Relaxed surfaces of Hf2Sc3Sb3 (Pnma)

Miller indices refer to the conventional cell with roughly a = 10.9 Å, b = 8.7 Å, c = 7.5 Å. A slab's termination, or an adsorbate's site, needn't be the most stable one. Unless it was free, the lattice is the bulk crystal's, which may come from another functional.

A (011) slab (16 Hf, 24 Sb and 24 Sc atoms), relaxed in r2SCAN+rVV10:
64
Lattice="10.933 0 0 0 11.4936 0 0 0 25.5295" pbc="T T F"
Sb 1.95 1.02 7.512
Sb 3.517 6.766 7.512
Sb 10.501 4.584 7.668
Sb 5.899 10.331 7.668
Sc 2.277 3.949 7.825
Sc 3.189 9.696 7.825
Sc 5.473 4.806 8.321
Sc 10.927 10.553 8.321
Hf 4.742 1.306 8.537
Hf 0.724 7.053 8.537
Hf 10.356 2.045 9.214
Hf 6.043 7.792 9.214
Sb 7.338 2.85 9.414
Sb 9.062 8.597 9.414
Sc 8.626 5.668 9.516
Sc 7.773 11.415 9.516
Sb 3.609 3.651 10.341
Sb 1.857 9.397 10.341
Sc 2.347 0.832 10.463
Sc 3.119 6.579 10.463
Hf 0.648 4.623 10.551
Hf 4.818 10.369 10.551
Hf 6.1 5.287 11.299
Hf 10.299 11.034 11.299
Sc 5.444 1.711 11.455
Sc 0.023 7.457 11.455
Sb 0.38 2.174 11.972
Sb 5.086 7.921 11.972
Sc 8.499 2.488 12.184
Sc 7.901 8.234 12.184
Sb 9.029 5.479 12.352
Sb 7.37 11.225 12.352
Sb 3.563 0.268 13.177
Sb 1.904 6.015 13.177
Sc 3.032 3.259 13.346
Sc 2.434 9.006 13.346
Sb 5.847 3.573 13.557
Sb 10.553 9.32 13.557
Sc 10.91 4.036 14.074
Sc 5.489 9.783 14.074
Hf 0.634 0.46 14.231
Hf 4.833 6.206 14.231
Hf 6.115 1.124 14.979
Hf 10.285 6.871 14.979
Sc 7.814 4.914 15.066
Sc 8.586 10.661 15.066
Sb 9.076 2.096 15.188
Sb 7.324 7.843 15.188
Sc 3.16 0.079 16.013
Sc 2.307 5.826 16.013
Sb 1.871 2.897 16.115
Sb 3.595 8.643 16.115
Hf 4.89 3.702 16.315
Hf 0.577 9.449 16.315
Hf 10.209 4.441 16.993
Hf 6.191 10.188 16.993
Sc 0.006 0.941 17.208
Sc 5.46 6.687 17.208
Sc 7.744 1.797 17.704
Sc 8.656 7.544 17.704
Sb 5.034 1.163 17.861
Sb 0.432 6.91 17.861
Sb 7.416 4.727 18.018
Sb 8.983 10.474 18.018

A (010) slab (16 Hf, 24 Sb and 24 Sc atoms), relaxed in r2SCAN+rVV10:
64
Lattice="7.5146 0 0 0 10.933 0 0 0 32.2599" pbc="T T F"
Sb 2.982 1.898 7.55
Sb 0.775 7.364 7.55
Hf 2.374 4.731 8.17
Hf 1.384 10.197 8.17
Sb 6.611 0.469 9.311
Sb 4.661 5.936 9.311
Sc 3.824 0.001 9.595
Sc 7.447 5.467 9.595
Sc 4.865 3.067 9.711
Sc 6.407 8.533 9.711
Sc 1.187 2.357 9.794
Sc 2.57 7.824 9.794
Hf 2.462 4.831 11.178
Hf 1.296 10.297 11.178
Sb 3.256 1.87 11.788
Sb 6.968 3.61 11.844
Sb 0.501 7.337 11.788
Sb 4.304 9.077 11.844
Hf 6.16 0.664 12.294
Hf 5.112 6.13 12.294
Sc 1.208 2.428 13.947
Sb 2.934 5.093 13.95
Sc 2.549 7.895 13.947
Sb 0.823 10.56 13.95
Sc 3.644 0.032 13.977
Sc 4.979 3.147 13.966
Sc 0.113 5.499 13.977
Sc 6.293 8.614 13.966
Hf 6.161 0.666 15.543
Hf 5.111 6.133 15.543
Sb 7.015 3.57 16.072
Sb 4.257 9.037 16.072
Sb 3.257 1.896 16.188
Sb 0.5 7.363 16.188
Hf 2.404 4.8 16.717
Hf 1.353 10.267 16.717
Sb 6.692 0.374 18.31
Sc 1.222 2.319 18.294
Sc 4.966 3.038 18.313
Sc 7.402 5.434 18.283
Sb 4.58 5.84 18.31
Sc 2.536 7.786 18.294
Sc 6.306 8.505 18.313
Sc 3.87 10.901 18.283
Hf 2.403 4.803 19.966
Hf 1.354 10.269 19.966
Sb 3.211 1.856 20.416
Sb 0.547 7.323 20.416
Sb 7.013 3.596 20.472
Sb 4.258 9.063 20.472
Hf 6.219 0.636 21.082
Hf 5.053 6.102 21.082
Sc 1.107 2.4 22.549
Sc 4.945 3.109 22.466
Sc 2.65 7.866 22.549
Sc 6.327 8.576 22.466
Sc 3.69 -0.001 22.665
Sc 0.067 5.466 22.665
Sb 2.853 4.997 22.949
Sb 0.904 10.464 22.949
Hf 6.131 0.736 24.09
Hf 5.141 6.202 24.09
Sb 6.74 3.569 24.71
Sb 4.532 9.036 24.71

A (201) slab (24 Hf, 36 Sb and 36 Sc atoms), relaxed in r2SCAN+rVV10:
96
Lattice="8.6968 0 0 0 18.5852 0 0 0 28.3346" pbc="T T F"
Sc 2.174 15.416 7.622
Sb 0.082 2.174 7.896
Sb 4.267 2.174 7.896
Sc 6.523 0.22 7.995
Sb 6.523 5.686 8.105
Sc 2.174 0.174 8.318
Sb 4.393 16.763 8.682
Sb 8.652 16.763 8.682
Sc 2.174 8.298 8.825
Hf 0.591 5.432 8.943
Hf 3.758 5.432 8.943
Sc 6.523 8.367 8.987
Sb 6.523 13.089 9.196
Sc 6.523 3.152 9.431
Sb 2.174 11.302 9.367
Hf 0.62 13.791 9.619
Hf 3.728 13.791 9.619
Sc 2.174 2.955 9.781
Hf 4.908 10.85 10.168
Hf 8.137 10.85 10.168
Hf 4.925 0.677 10.567
Hf 8.12 0.677 10.567
Sc 6.523 16.083 10.569
Sb 0.077 7.802 10.764
Sb 4.272 7.802 10.764
Sc 2.174 16.262 10.838
Sb 2.174 0.465 11.262
Sc 6.523 5.821 11.386
Sb 4.426 3.743 11.51
Sb 8.619 3.743 11.51
Sc 2.174 5.885 11.621
Sc 2.174 9.468 11.909
Sc 6.523 9.178 12.085
Sc 2.174 12.712 12.194
Sc 6.523 12.742 12.21
Sb 0.057 14.845 12.354
Sb 4.291 14.845 12.354
Sb 6.523 18.088 12.664
Sc 6.523 2.304 13.079
Sc 2.174 2.506 13.192
Sb 4.398 10.834 13.211
Sb 8.647 10.834 13.211
Hf 0.565 17.866 13.339
Hf 3.783 17.866 13.339
Sb 6.523 7.071 13.945
Hf 0.568 7.797 13.948
Hf 3.781 7.797 13.948
Sc 6.523 15.638 14.058
Sc 2.174 15.456 14.277
Hf 4.916 4.712 14.387
Hf 8.129 4.712 14.387
Sb 2.174 5.437 14.389
Hf 4.914 13.228 14.995
Hf 8.131 13.228 14.995
Sb 0.05 1.674 15.124
Sb 4.298 1.674 15.124
Sc 6.523 10.002 15.143
Sc 2.174 10.205 15.255
Sb 2.174 13.006 15.671
Sb 4.405 16.249 15.981
Sb 8.64 16.249 15.981
Sc 2.174 18.351 16.125
Sc 6.523 18.382 16.14
Sc 2.174 3.33 16.25
Sc 6.523 3.041 16.425
Sc 6.523 6.623 16.714
Sb 0.078 8.765 16.825
Sb 4.271 8.765 16.825
Sc 2.174 6.688 16.949
Sb 6.523 12.044 17.073
Sc 6.523 14.831 17.497
Sb 4.425 4.706 17.57
Sb 8.62 4.706 17.57
Hf 0.577 11.831 17.768
Hf 3.772 11.831 17.768
Sc 2.174 15.01 17.765
Hf 0.559 1.658 18.167
Hf 3.789 1.658 18.167
Sc 6.523 9.554 18.553
Hf 4.969 17.303 18.716
Hf 8.076 17.303 18.716
Sc 2.174 9.356 18.904
Sb 6.523 1.206 18.967
Sb 2.174 18.004 19.138
Sc 2.174 4.141 19.347
Hf 4.939 7.076 19.391
Hf 8.106 7.076 19.391
Sc 6.523 4.21 19.509
Sb 0.045 14.331 19.653
Sb 4.303 14.331 19.653
Sc 6.523 12.334 20.017
Sb 2.174 6.822 20.229
Sc 2.174 12.288 20.339
Sb 4.43 10.334 20.438
Sb 8.615 10.334 20.438
Sc 6.523 15.678 20.713

A (210) slab (24 Hf, 36 Sb and 36 Sc atoms), relaxed in r2SCAN+rVV10:
96
Lattice="7.5146 0 0 0 20.5443 0 0 0 27.5298" pbc="T T F"
Sb 4.283 5.134 7.361
Sb 6.989 15.406 7.361
Sb 0.444 7.717 7.465
Sb 3.314 17.989 7.465
Sc 6.372 10.172 7.824
Sc 4.9 20.444 7.824
Hf 2.342 3.134 7.862
Sc 7.181 4.892 7.859
Hf 1.415 13.406 7.862
Sc 4.091 15.164 7.859
Sb 7.092 1.975 8.208
Sb 4.18 12.247 8.208
Sc 2.573 9.809 8.395
Sc 1.184 20.081 8.395
Hf 5.161 7.422 8.931
Hf 6.111 17.694 8.931
Hf 2.271 5.743 9.337
Hf 1.486 16.015 9.337
Sb 3.243 1.112 9.869
Sc 4.906 3.565 9.915
Sb 0.514 11.384 9.869
Sc 6.366 13.837 9.915
Sc 0.123 8.489 10.304
Sc 3.634 18.761 10.304
Hf 5.09 10.133 10.536
Hf 6.182 20.406 10.536
Sb 2.934 8.168 10.643
Sb 0.823 18.44 10.643
Sc 1.184 3.094 10.663
Sb 6.966 5.635 10.714
Sc 2.574 13.366 10.663
Sb 4.306 15.908 10.714
Sb 3.242 4.649 12.118
Sb 0.516 14.921 12.118
Hf 1.341 0.13 12.311
Sb 6.649 2.046 12.264
Sc 5.005 7.21 12.28
Hf 2.417 10.402 12.311
Sb 4.623 12.318 12.264
Sc 6.267 17.482 12.28
Sc 3.851 1.85 12.659
Sc 7.421 12.122 12.659
Sc 1.218 6.793 12.862
Sc 2.539 17.065 12.862
Sb 7.03 9.231 13.026
Sb 4.242 19.503 13.026
Hf 6.18 4.539 13.512
Hf 5.092 14.811 13.512
Hf 1.335 2.824 14.018
Hf 2.423 13.097 14.018
Sb 3.272 8.404 14.504
Sb 0.485 18.676 14.504
Sc 6.296 0.57 14.668
Sc 4.975 10.842 14.668
Sc 3.664 5.513 14.87
Sc 0.094 15.785 14.87
Hf 6.174 7.233 15.219
Hf 5.098 17.505 15.219
Sc 2.51 0.153 15.25
Sb 0.865 5.317 15.266
Sc 1.247 10.425 15.25
Sb 2.892 15.589 15.266
Sb 4.273 2.714 15.412
Sb 6.999 12.986 15.412
Sb 0.549 1.728 16.816
Sb 3.209 12 16.816
Sc 6.331 4.269 16.867
Sb 6.691 9.467 16.887
Sc 4.941 14.541 16.867
Sb 4.581 19.739 16.887
Hf 1.332 7.502 16.994
Hf 2.425 17.774 16.994
Sc 3.881 9.146 17.226
Sc 7.391 19.418 17.226
Sc 2.608 3.798 17.615
Sc 1.149 14.07 17.615
Sb 4.272 6.251 17.661
Sb 7 16.523 17.661
Hf 5.244 1.62 18.193
Hf 6.028 11.892 18.193
Hf 1.404 10.213 18.599
Hf 2.353 20.485 18.599
Sc 6.33 7.826 19.135
Sc 4.941 18.098 19.135
Sb 0.423 5.388 19.322
Sb 3.334 15.661 19.322
Sc 0.333 2.471 19.671
Hf 5.172 4.229 19.668
Sc 2.615 7.463 19.706
Sc 3.424 12.744 19.671
Hf 6.1 14.501 19.668
Sc 1.142 17.735 19.706
Sb 4.201 9.918 20.064
Sb 7.071 20.19 20.064
Sb 3.232 2.229 20.169
Sb 0.525 12.502 20.169

A (111) slab (24 Hf, 36 Sb and 36 Sc atoms), relaxed in r2SCAN+rVV10 with the first 37 atoms held:
96
Lattice="11.4936 0 0 4.9131 12.3232 0 0 0 29.8638" pbc="T T F"
Sc 4.063 5.755 11.804
Sc 9.81 6.502 12.193
Sb 12.74 6.953 12.238
Sb 2.728 3.312 12.275
Hf 8.698 9.678 12.545
Hf 6.042 7.892 13.085
Sb 7.098 1.935 13.355
Sb 13.493 10.617 13.391
Sc 4.93 11.068 13.437
Sc 10.677 11.815 13.825
Sc 0.893 1.971 13.971
Sb 10.384 4.107 14.061
Sc 14.68 8.045 14.139
Sb 7.747 12.111 14.168
Hf 4.461 2.566 14.372
Sc 7.37 4.565 14.368
Hf 11.112 8.716 14.396
Hf 9.531 1.02 14.451
Sb 8.475 7.52 14.463
Sc 13.117 5.087 14.639
Sb 4.637 5.601 14.838
Sb 5.189 9.346 15.836
Sc 8.203 9.86 16.035
Hf 6.876 1.604 16.223
Sb 12.845 7.427 16.211
Hf 0.452 0.057 16.302
Hf 10.208 6.231 16.278
Sc 13.95 10.382 16.306
Sb 2.08 2.836 16.506
Sc 6.64 6.902 16.536
Sb 10.936 10.84 16.613
Sc 4.02 0.653 16.703
Sc 10.643 3.132 16.849
Sc 4.896 3.879 17.237
Sb 9.309 0.689 17.319
Sb 7.827 4.33 17.283
Hf 3.784 7.055 17.589
Hf 8.5 0.031 7.838
Sb 11.821 4.667 8.1
Sb 1.916 0.885 8.349
Hf 11.131 10.796 8.435
Sc 5.002 1.274 8.505
Sc 10.749 2.177 8.934
Sc 5.796 4.619 8.891
Sb 7.768 2.556 9.047
Sb 3.861 6.66 8.996
Sb 13.657 9.874 9.144
Sc 8.191 10.755 9.074
Hf 2.808 3.672 9.385
Hf 9.323 5.224 9.392
Sc 12.455 7.072 9.379
Hf 15.982 11.534 9.431
Sb 9.591 8.195 9.59
Sc 6.626 7.609 9.788
Sc 8.178 0.065 10.881
Sb 10.101 11.99 10.919
Hf 11.766 4.278 11.145
Sb 6.27 10.074 11.085
Sc 2.438 0.672 11.284
Hf 5.359 2.72 11.261
Hf 3.678 8.822 11.265
Sc 11.602 9.522 11.427
Sb 6.994 5.403 11.506
Sb 10.9 1.132 11.646
Sc 8.948 3.266 11.684
Hf 12.57 5.284 18.179
Sb 8.596 7.974 18.417
Sb 7.129 11.608 18.397
Sc 11.534 8.47 18.48
Sc 5.773 9.176 18.857
Sb 5.473 1.499 19.035
Sc 12.374 11.71 19.003
Sb 14.346 9.566 19.158
Sc 2.458 1.934 19.412
Sc 9.699 5.378 19.351
Hf 15.978 12.235 19.39
Sb 3.521 4.906 19.546
Hf 6.185 6.049 19.46
Hf 9.573 10.663 19.537
Sc 8.159 2.512 19.699
Sb 11.199 2.94 19.808
Sc 3.208 7.353 20.875
Sb 11.75 6.823 20.987
Hf 5.331 3.534 21.129
Sc 8.813 7.854 21.312
Hf 12.019 9.767 21.28
Hf 7.028 11.252 21.279
Sc 13.085 4.268 21.505
Sb 8.691 0.179 21.627
Sb 7.846 4.8 21.553
Sc 5.666 0.437 21.689
Sb 5.947 8.258 21.672
Sc 15.528 10.351 21.782
Sc 11.658 1.192 22.046
Sb 3.019 1.832 22.348
Sb 9.521 10.274 22.576

A (211) slab (24 Hf, 36 Sb and 36 Sc atoms), relaxed in r2SCAN+rVV10:
96
Lattice="11.4936 0 0 -1.6674 15.7751 0 0 0 26.9106" pbc="T T F"
Sb 0.368 7.411 7.579
Sc 10.578 4.918 7.82
Sb 7.748 5.089 7.883
Sb -0.317 15.713 8.087
Sc 5.898 7.229 8.346
Sb 6.455 12.601 8.254
Hf 8.49 14.821 8.319
Sc 3.72 11.957 8.419
Sc 5.064 15.186 8.497
Sb 5.229 1.807 8.587
Hf 2.848 6.303 8.698
Hf 9.376 7.625 9.036
Sc 8.155 2.297 9.137
Sb 3.834 9.122 9.112
Sc 2.559 2.649 9.381
Hf -0.634 13.271 9.648
Hf 2.087 14.985 9.575
Sc 0.906 9.295 9.666
Sb 10.996 3.007 9.835
Hf 5.315 4.61 9.841
Sc 6.546 10.003 10.056
Sb 9.613 10.404 10.163
Hf 0.291 6.171 10.429
Sb 1.839 12.203 10.462
Sc 8.977 5.062 10.613
Sc 8.125 12.927 10.599
Sb 6.927 15.613 10.726
Sc 0.111 0.216 10.868
Hf 4.513 13.457 10.958
Sb 7.014 7.241 11.057
Sb 2.732 4.903 11.178
Sc 5.79 0.779 11.462
Sc 4.07 7.385 11.531
Sb 7.041 3.301 11.757
Sb 2.857 1.004 11.86
Hf 3.631 10.508 11.936
Sc 9.807 8.037 12.093
Sb 6.266 11.668 12.322
Sc 0.895 3.134 12.38
Sb 1.249 8.355 12.41
Sc 0.045 11.036 12.393
Hf 9.525 2.076 12.52
Sb -1.382 13.599 12.612
Sc 1.62 14.002 12.758
Hf 4.436 3.533 12.949
Sb 10.408 5.157 13.142
Hf 6.027 8.989 13.396
Sc 7.349 14.404 13.38
Sc 7.39 5.47 13.531
Hf 8.712 10.885 13.515
Sb 4.332 14.717 13.769
Hf 0.477 0.566 13.961
Sc 1.625 5.872 14.153
Sb 4.628 6.275 14.299
Hf 6.881 2.023 14.39
Sc 4.019 0.965 14.531
Sc 3.2 8.838 14.518
Sb 1.997 11.519 14.5
Sb 8.473 8.206 14.588
Sc 4.933 11.837 14.818
Hf -0.385 9.366 14.975
Sb 2.057 3.095 15.05
Sb 9.366 0.798 15.154
Sc 10.617 3.32 15.448
Sc -0.824 12.489 15.38
Sb 0.514 14.971 15.732
Sb 7.726 12.633 15.854
Sc 4.802 3.883 16.042
Hf 10.226 6.417 15.953
Sb 7.813 4.261 16.185
Sc 6.614 6.947 16.312
Sc 5.762 14.812 16.298
Sb 1.406 7.671 16.448
Hf 2.955 13.703 16.481
Sb 5.126 9.47 16.748
Sc 8.193 9.871 16.855
Sb 5.411 1.092 17.075
Hf 9.424 15.264 17.069
Sc 2.34 10.579 17.245
Hf 1.159 4.889 17.336
Hf 3.88 6.603 17.263
Sc 2.354 1.45 17.529
Sc 8.252 1.802 17.773
Sb -0.589 10.752 17.798
Hf 5.363 12.25 17.874
Hf 0.397 13.571 18.212
Sb 11.177 2.292 18.324
Sc 9.675 4.689 18.413
Sc -0.475 7.917 18.492
Hf 6.249 5.053 18.592
Sc 8.841 12.645 18.565
Sb 8.284 7.273 18.657
Sb 3.563 4.161 18.824
Sb 6.992 14.785 19.027
Sc 4.162 14.956 19.09
Sb 2.878 12.463 19.332

A (100) slab (8 Hf, 12 Sb and 12 Sc atoms), relaxed in r2SCAN+rVV10 with the first 16 atoms held:
32
Lattice="7.5146 0 0 0 8.6968 0 0 0 24.7096" pbc="T T F"
Sb 7.016 4.415 10.059
Sb 7.016 8.63 10.059
Sc 4.973 6.523 10.48
Sc 4.999 2.174 10.607
Sc 1.241 6.523 11.195
Sc 1.216 2.174 11.322
Sb 3.258 0.067 11.743
Sb 3.258 4.282 11.743
Hf 6.153 4.927 12.967
Hf 6.153 8.118 12.967
Sb 6.689 2.174 13.273
Sc 3.633 6.523 13.589
Sc 3.882 2.174 13.68
Sb 0.826 6.523 13.996
Hf 1.361 0.579 14.302
Hf 1.361 3.77 14.302
Sb 4.358 2.174 7.543
Hf 5.238 4.891 7.78
Hf 5.238 8.154 7.78
Sc 7.327 2.174 8.134
Sc 0.164 6.523 8.101
Sb 2.963 6.523 8.182
Hf 2.4 0.557 8.94
Hf 2.4 3.791 8.94
Sb 4.242 4.4 15.592
Sb 4.242 8.646 15.592
Sc 6.354 6.523 15.973
Sc 6.488 2.174 16.101
Sc 2.283 6.523 16.558
Sc 2.433 2.174 16.711
Sb 0.558 0.025 17.229
Sb 0.558 4.324 17.229

A (101) slab (16 Hf, 24 Sb and 24 Sc atoms), relaxed in r2SCAN+rVV10 with the first 24 atoms held:
64
Lattice="8.6968 0 0 0 13.2665 0 0 0 26.7707" pbc="T T F"
Sc 2.174 4.613 11.405
Sc 6.523 11.171 11.353
Sc 6.523 4.397 11.559
Sc 2.174 11.105 11.61
Sb 4.415 6.346 12.142
Sb 8.63 6.346 12.142
Sc 6.523 1.07 12.173
Sc 2.174 1.16 12.267
Sb 4.415 12.414 12.964
Sb 8.63 12.414 12.964
Hf 4.927 9.231 13.078
Hf 8.118 9.231 13.078
Sb 2.174 9.18 13.693
Hf 0.579 3.698 13.834
Hf 3.77 3.698 13.834
Sb 6.523 3.142 14.103
Sc 6.523 6.297 14.219
Sc 2.174 6.416 14.27
Sc 6.523 11.604 14.886
Sc 2.174 11.723 14.937
Sb 2.174 1.611 15.054
Hf 4.927 1.055 15.322
Hf 8.118 1.055 15.322
Sb 6.523 8.84 15.463
Sb 2.174 0.112 7.454
Sb 6.523 7.229 7.587
Hf 0.606 7.933 7.933
Hf 3.742 7.933 7.933
Sc 6.523 10.178 8.129
Sc 2.174 10.608 8.199
Sb 2.174 5.538 8.399
Sc 2.174 2.6 8.811
Sc 6.523 2.613 8.959
Sb 6.523 13.009 8.985
Hf 4.918 5.388 9.248
Hf 8.127 5.388 9.248
Hf 0.567 13.066 9.856
Hf 3.781 13.066 9.856
Sb 0.046 9.86 10.05
Sb 4.302 9.86 10.05
Sc 6.523 7.827 10.603
Sc 2.174 7.814 10.68
Sb 0.075 2.654 10.804
Sb 4.273 2.654 10.804
Hf 0.591 8.771 16.116
Hf 3.758 8.771 16.116
Sb 0.072 5.635 16.161
Sb 4.276 5.635 16.161
Sc 6.523 3.643 16.826
Sc 2.174 3.676 16.958
Sb 0.048 11.697 17.091
Sb 4.301 11.697 17.091
Sc 6.523 6.955 17.517
Sc 2.174 0.45 17.697
Sc 6.523 0.261 17.861
Sc 2.174 6.739 17.977
Sc 6.523 9.969 18.168
Sb 4.393 2.228 18.356
Sb 8.652 2.228 18.356
Sc 2.174 10.022 18.404
Hf 4.962 5.021 19.067
Hf 8.083 5.021 19.067
Sb 4.41 8.139 19.168
Sb 8.635 8.139 19.168

A (121) slab (24 Hf, 36 Sb and 36 Sc atoms), relaxed in r2SCAN+rVV10:
96
Lattice="13.2665 0 0 4.7534 15.134 0 0 0 25.7645" pbc="T T F"
Sc 8.821 1.132 7.51
Sc 2.224 1.223 7.678
Hf 8.029 3.909 7.846
Sc 5.474 1.657 8.26
Sb 9.941 6.127 8.424
Sb 5.747 13.915 8.43
Sb 13.442 3.097 8.52
Sc 14.396 9.283 8.464
Hf 8.754 14.037 8.514
Hf 14.303 12.829 8.634
Sb 16.515 11.065 8.674
Sb 11.707 14.33 8.761
Sb 2.507 6.857 8.942
Hf 12.962 5.866 8.998
Sc 10.672 3.349 9.284
Sc 6.121 10.976 9.275
Sb 5.69 4.22 9.367
Sb 8.851 11.423 9.477
Sb 10.622 0.364 9.674
Sc 2.646 3.981 9.672
Sb 6.288 8.142 9.668
Sc 11.638 11.534 9.702
Hf 9.196 8.678 9.816
Sb 12.228 8.695 10.132
Hf 7.919 2.187 10.213
Sb 3.381 1.194 10.331
Hf 13.531 0.943 10.591
Sc 16.903 13.155 10.643
Sc 7.892 5.618 10.664
Hf 3.628 9.142 10.933
Sc 4.558 6.258 10.997
Hf 14.359 11.011 10.971
Sc 7.029 13.647 11.035
Sc 11.009 6.313 11.238
Sc 13.417 13.878 11.219
Hf 13.045 4.081 11.413
Sc 10.074 14.439 11.463
Sc 14.373 6.938 11.556
Hf 5.331 2.812 11.964
Sb 9.829 3.821 12.02
Sb 5.57 11.349 12.105
Hf 8.768 10.976 12.448
Sb 2.68 4.565 12.527
Sb 9.147 8.121 12.51
Sc 10.548 0.954 12.621
Sb 11.599 12.002 12.572
Sb 7.36 0.845 12.658
Sc 6.368 8.546 12.654
Sc 2.642 1.52 13.11
Sc 11.729 9.111 13.144
Sb 14.917 9.221 13.107
Sb 6.33 5.501 13.238
Sb 15.431 13.198 13.193
Sb 13.13 1.945 13.255
Hf 4.996 14.224 13.316
Sb 12.447 6.245 13.745
Sb 8.194 13.851 13.66
Hf 3.679 7.254 13.8
Sc 7.904 3.127 14.209
Sc 3.69 10.761 14.302
Hf 9.232 5.984 14.352
Sc 11.267 3.752 14.526
Sc 13.613 11.322 14.546
Sc 6.734 11.552 14.73
Hf 5.382 0.924 14.832
Sc 4.451 3.808 14.768
Hf 12.671 14.189 14.794
Sc 14.385 4.448 15.101
Sc 10.127 12.045 15.122
Hf 8.745 9.123 15.174
Sb 5.629 8.872 15.433
Sb 10.049 1.37 15.632
Hf 14.357 7.879 15.551
Hf 13.08 1.388 15.948
Sb 2.722 1.924 16.097
Sc 6.364 6.084 16.093
Sb 11.654 9.702 16.091
Sc 15.392 13.666 16.062
Sb 4.912 13.777 16.288
Sb 3.32 5.846 16.397
Sc 11.604 6.717 16.481
Sc 7.642 14.224 16.49
Sb 6.503 3.209 16.822
Hf 9.315 4.2 16.766
Sb 15.323 10.87 17.004
Hf 12.727 12.371 17.131
Sb 10.515 14.135 17.09
Sb 8.834 6.969 17.245
Sc 7.881 0.782 17.301
Sb 12.335 3.939 17.341
Hf 5.009 11.162 17.251
Sb 8.016 11.285 17.334
Sc 3.536 8.409 17.504
Hf 14.247 6.157 17.918
Sc 6.786 8.842 18.087
Sc 13.455 8.934 18.255

A (212) slab (32 Hf, 48 Sb and 48 Sc atoms), relaxed in r2SCAN+rVV10:
128
Lattice="13.2665 0 0 -4.2565 18.4631 0 0 0 26.6885" pbc="T T F"
Sb 7.237 10.012 7.502
Sb -3.451 16.939 7.644
Sc 12.125 0.8 7.813
Hf -0.358 16.434 7.913
Sc 10.162 10.123 8.023
Sb 10.458 3.172 8.142
Sc 2.126 0.962 8.172
Sb 2.447 17.214 8.262
Sc 8.656 0.868 8.385
Sb -0.246 10.458 8.589
Hf 5.363 11.904 8.552
Sb 0.209 6.023 8.678
Hf 8.039 7.52 8.69
Sc 2.612 10.406 8.791
Sb 3.349 3.407 8.926
Sb 9.853 12.91 8.942
Hf -0.298 13.349 8.935
Sc 5.2 1.114 9.201
Sc 7.972 15.202 9.206
Hf 0.19 3.154 9.281
Sc 4.552 15.405 9.396
Sc 10.738 5.915 9.475
Hf 8.099 4.478 9.6
Hf 5.371 9.053 9.569
Sb 2.656 13.184 9.624
Sb 6.347 17.648 9.646
Sb 5.749 6.206 9.737
Sc -2.263 15.406 9.882
Sc 2.677 6.043 10.041
Hf 0.207 0.041 10.386
Hf -0.189 8.2 10.448
Sc 7.832 10.918 10.359
Sb 9.931 8.671 10.513
Sc 1.098 15.666 10.485
Sb -0.977 17.943 10.505
Sb 7.415 1.958 10.68
Sc 10.558 1.885 10.867
Sc -2.01 11.242 10.908
Sb 6.32 13.509 10.954
Sb 2.664 8.869 11.212
Hf 5.293 3.826 11.344
Sc 4.396 11.312 11.274
Hf 3.675 17.67 11.298
Sc 2.587 2.18 11.516
Hf -0.186 5.163 11.607
Sc 1.073 11.557 11.727
Sc 7.896 6.956 11.832
Sb -0.848 13.799 11.895
Sb 9.115 16.103 11.881
Sb 9.862 4.714 11.986
Hf 9.251 13.293 12.037
Sb -0.172 2.36 12.071
Hf 3.704 14.64 12.341
Hf 5.331 0.837 12.449
Sc 4.641 7.104 12.442
Sc 6.359 16.321 12.353
Sb 6.341 9.49 12.477
Sc 11.158 7.238 12.692
Sb 2.66 4.965 12.766
Hf 9.284 10.315 13.119
Sc -1.607 16.513 13.052
Sb 1.658 16.572 13.078
Sb -0.793 9.809 13.201
Sc 1.149 7.444 13.327
Sc 7.861 2.826 13.361
Sb 9.803 0.461 13.487
Sb 3.095 12.161 13.61
Sc 6.36 12.221 13.636
Hf 8.736 18.419 13.57
Sb 6.35 5.305 13.923
Sc 11.119 3.033 13.997
Sb 2.669 0.78 14.211
Sc 4.369 3.166 14.247
Hf 3.679 9.433 14.24
Sc -1.606 12.413 14.336
Hf 1.049 14.093 14.348
Sb 9.182 7.91 14.617
Sb -0.852 5.556 14.703
Hf 8.769 15.44 14.651
Sb 8.905 12.631 14.808
Sb 5.602 14.935 14.794
Sc 1.114 3.314 14.856
Sc 3.68 17.176 14.962
Hf 9.196 5.107 15.082
Sc 6.423 8.09 15.172
Hf 3.717 6.444 15.345
Hf 1.078 11.063 15.39
Sc 0.358 17.421 15.414
Sb 6.346 1.401 15.477
Sb -1.567 15.224 15.735
Sc -1.548 8.385 15.821
Sc 6.764 17.491 15.78
Sb 1.595 8.312 16.009
Sb 12.346 1.599 16.176
Hf 9.199 2.07 16.24
Sb 5.73 10.79 16.184
Sc 3.655 13.067 16.203
Hf 8.803 10.229 16.302
Sc -3.079 17.815 16.33
Sc 6.333 4.227 16.648
Sc 7.016 13.327 16.806
Sb 3.261 4.065 16.952
Sb -1.593 11.085 17.042
Hf 3.639 1.217 17.12
Hf 0.911 5.793 17.089
Sb 2.097 15.55 17.064
Sc 11.539 4.355 17.213
Sc 0.202 13.328 17.292
Hf 8.82 7.116 17.408
Sc 3.809 9.156 17.487
Sc 10.048 13.531 17.483
Sb 8.167 15.824 17.747
Sb 5.661 6.863 17.763
Hf 5.052 15.384 17.753
Sc 2.141 18.327 17.897
Hf 0.971 2.75 17.999
Sb 8.801 4.247 18.01
Hf -0.609 16.83 18.137
Sb 4.999 18.275 18.099
Sc 0.354 9.402 18.303
Sb 2.306 11.519 18.427
Sb -1.448 7.098 18.546
Sc 6.884 9.308 18.517
Sc 12.115 0.147 18.666
Hf 5.111 12.299 18.776
Sc 10.151 9.47 18.875
Sb 8.205 11.794 19.045
Sb 1.773 0.258 19.187
